Relaxed structures from a DFT study of gaseous BMe2Br; name: bromodimethylborane

They can include metastable forms and fragments. An ion may have rearranged or come apart. Learned potentials proposed many of the starting structures.

The neutral form of BMe2Br (1 B, 1 Br, 2 C and 6 H atoms, singlet), relaxed in ωB97X-D3(BJ):
10
pbc="F F F"
B -0.025 0.501 -0.007
C 1.098 -0.184 -0.848
H 1.993 0.427 -0.97
H 0.685 -0.346 -1.854
H 1.367 -1.17 -0.459
C -1.075 -0.269 0.854
H -0.653 -0.352 1.866
H -2.03 0.25 0.953
H -1.239 -1.289 0.498
Br -0.122 2.434 -0.034

The cation of BMe2Br (1 B, 1 Br, 2 C and 6 H atoms, charge +1, doublet), relaxed in ωB97X-D3(BJ):
10
pbc="F F F"
B -0.014 0.441 -0.14
C 1.152 -0.249 -0.844
H 2.084 0.293 -0.643
H 1.001 -0.209 -1.93
H 1.27 -1.29 -0.54
C -1.078 -0.16 0.929
H -0.396 -0.504 1.719
H -1.879 0.434 1.365
H -1.502 -0.989 0.345
Br -0.639 2.233 -0.263

The anion of BMe2Br (1 B, 1 Br, 2 C and 6 H atoms, charge -1, doublet), relaxed in ωB97X-D3(BJ):
10
pbc="F F F"
B 0.182 0.583 0.258
C 1.178 -0.195 -0.723
H 2.005 0.426 -1.082
H 0.644 -0.568 -1.618
H 1.611 -1.071 -0.221
C -1.046 -0.217 0.899
H -0.689 -1.094 1.456
H -1.648 0.39 1.583
H -1.731 -0.591 0.114
Br -0.507 2.337 -0.665
